Relaxed crystal structures

Ca(NH2)2 (I41/amd), relaxed in r2SCAN:
{"group": "I4_1/amd", "origin": 1, "cell": {"a": 5.108, "c": 10.476}, "sites": [["Ca", "4a", 0, 0, 0], ["N", "8e", 0, 0, 0.2346], ["H", "16h", 0, 0.1576, 0.7055]]}

Sr(NH2)2 (I41/amd), relaxed in r2SCAN:
{"group": "I4_1/amd", "origin": 1, "cell": {"a": 5.453, "c": 11.078}, "sites": [["Sr", "4a", 0, 0, 0], ["N", "8e", 0, 0, 0.2362], ["H", "16h", 0, 0.1473, 0.7066]]}

Zn(NH2)2 (I-42d), relaxed in r2SCAN:
{"group": "I-42d", "cell": {"a": 5.419, "c": 9.126}, "sites": [["Zn", "4a", 0, 0, 0], ["N", "8d", 0.1818, 0.25, 0.125], ["H", "16e", 0.2978, 0.3413, 0.0562]]}

Be(NH2)2 (I-42d), relaxed in r2SCAN:
{"group": "I-42d", "cell": {"a": 4.982, "c": 8.032}, "sites": [["Be", "4a", 0, 0, 0], ["N", "8d", 0.143, 0.25, 0.125], ["H", "16e", 0.2705, 0.3475, 0.0465]]}

Ca(NH2)2 (I-42d), relaxed in r2SCAN:
{"group": "I-42d", "cell": {"a": 5.58, "c": 11.765}, "sites": [["Ca", "4a", 0, 0, 0], ["N", "8d", 0.2238, 0.25, 0.125], ["H", "16e", 0.3376, 0.3574, 0.0801]]}
